Relaxed structures: P4/mmm NbRu(110) on I4/mcm FeSn2(101)

4 cells of NbRu(110) on 1 of FeSn2(101), with [001] along [010]; the film is strained by −1.9% and −3.6% in the plane and +4.7% along its normal. The learned potential PET-MAD placed the film on the substrate, for up to three pairs of terminations. DFT then relaxed up to 6 Å on each side of the interface, with the rest of the substrate held and the rest of the film rigid, and the same atoms of each slab alone.

The interface (12 Fe, 24 Nb, 24 Ru and 24 Sn atoms), relaxed in r2SCAN+rVV10:
84
Lattice="6.5547 0 0 0 8.4278 0 0 0 38.4" pbc="T T F"
Sn 4.334 2.384 7.046
Sn 1.056 6.597 7.046
Fe 0 0.73 7.412
Fe 3.277 4.943 7.412
Sn 1.056 3.289 7.778
Sn 4.334 7.503 7.778
Sn 2.221 0.719 9.106
Sn 5.498 4.932 9.106
Fe 3.277 3.278 9.472
Fe 0 7.492 9.472
Sn 5.498 1.624 9.838
Sn 2.221 5.838 9.838
Sn 1.056 3.268 11.166
Sn 4.334 7.481 11.166
Fe 3.277 1.613 11.532
Fe 0 5.827 11.532
Sn 4.334 4.173 11.899
Sn 1.056 8.387 11.899
Sn 5.466 1.594 13.253
Sn 2.189 5.808 13.253
Fe 6.534 4.164 13.598
Fe 3.256 8.377 13.597
Sn 2.211 2.51 13.983
Sn 5.488 6.724 13.983
Sn 4.285 4.163 15.243
Sn 1.008 8.377 15.243
Fe 6.542 2.49 15.614
Fe 3.264 6.703 15.615
Sn 4.278 0.812 16.137
Sn 1 5.026 16.137
Sn 2.166 2.527 17.541
Sn 5.443 6.741 17.542
Fe 6.546 0.84 17.762
Fe 3.269 5.054 17.762
Sn 5.347 3.24 17.916
Sn 2.069 7.454 17.917
Nb 4.886 0.778 19.857
Nb 1.609 4.992 19.857
Nb 1.629 1.071 20.018
Ru 3.452 3.019 20.036
Nb 4.906 5.285 20.018
Ru 0.174 7.232 20.036
Ru 6.44 3.038 20.281
Ru 3.164 7.253 20.28
Ru 0.136 0.887 22.253
Ru 3.06 0.938 22.311
Nb 4.842 2.858 22.28
Nb 1.606 3.197 22.294
Ru 3.413 5.102 22.253
Ru 6.337 5.152 22.311
Nb 1.565 7.072 22.279
Nb 4.884 7.41 22.295
Nb 4.873 0.786 24.485
Nb 1.591 1.094 24.512
Ru 6.349 3.045 24.499
Nb 1.596 5 24.485
Nb 4.869 5.308 24.512
Ru 3.072 7.258 24.499
Ru 3.406 3.054 24.559
Ru 0.129 7.268 24.558
Ru 3.255 0.953 26.749
Ru 6.532 0.953 26.749
Nb 1.616 3.059 26.738
Nb 4.893 3.059 26.738
Ru 3.255 5.167 26.749
Ru 6.532 5.167 26.749
Nb 1.616 7.273 26.738
Nb 4.893 7.273 26.738
Nb 1.617 0.95 29.013
Nb 4.895 0.95 29.013
Ru 3.249 3.056 29.017
Ru 6.527 3.056 29.017
Nb 1.617 5.164 29.013
Nb 4.895 5.164 29.013
Ru 3.249 7.27 29.017
Ru 6.527 7.27 29.017
Ru 3.267 0.95 31.098
Ru 6.544 0.95 31.098
Ru 3.267 5.164 31.098
Ru 6.544 5.164 31.098
Nb 1.621 3.06 31.313
Nb 4.899 3.06 31.313
Nb 1.621 7.274 31.313
Nb 4.899 7.274 31.313

The strained slab of P4/mmm NbRu(110) alone (24 Nb and 24 Ru atoms), relaxed in r2SCAN+rVV10:
48
Lattice="6.5547 0 0 0 8.4278 0 0 0 25.6" pbc="T T F"
Nb 4.857 0.828 7.089
Nb 1.58 0.87 7.131
Nb 1.579 5.042 7.089
Nb 4.858 5.084 7.131
Ru 3.254 2.953 7.423
Ru 6.47 2.958 7.423
Ru 3.193 7.171 7.423
Ru 6.531 7.167 7.423
Nb 4.858 2.805 9.44
Nb 1.581 7.019 9.44
Ru 0.14 0.86 9.454
Ru 3.018 0.86 9.458
Nb 1.58 3.139 9.48
Ru 3.417 5.073 9.454
Ru 6.295 5.074 9.458
Nb 4.857 7.353 9.48
Nb 4.857 0.783 11.694
Nb 1.579 1.027 11.701
Ru 3.371 3.01 11.689
Ru 6.342 3.01 11.689
Nb 1.58 4.997 11.694
Nb 4.856 5.241 11.701
Ru 0.094 7.224 11.689
Ru 3.065 7.224 11.689
Ru 3.218 0.916 13.932
Ru 6.496 0.916 13.932
Nb 1.579 3.022 13.92
Nb 4.857 3.022 13.92
Ru 3.218 5.13 13.932
Ru 6.496 5.13 13.932
Nb 1.579 7.236 13.92
Nb 4.857 7.236 13.92
Nb 1.581 0.913 16.195
Nb 4.859 0.913 16.195
Ru 3.213 3.019 16.199
Ru 6.49 3.019 16.199
Nb 1.581 5.127 16.195
Nb 4.859 5.127 16.195
Ru 3.213 7.233 16.199
Ru 6.49 7.233 16.199
Ru 3.231 0.913 18.28
Ru 6.508 0.913 18.28
Ru 3.231 5.127 18.28
Ru 6.508 5.127 18.28
Nb 1.585 3.023 18.495
Nb 4.862 3.023 18.495
Nb 1.585 7.237 18.495
Nb 4.862 7.237 18.495
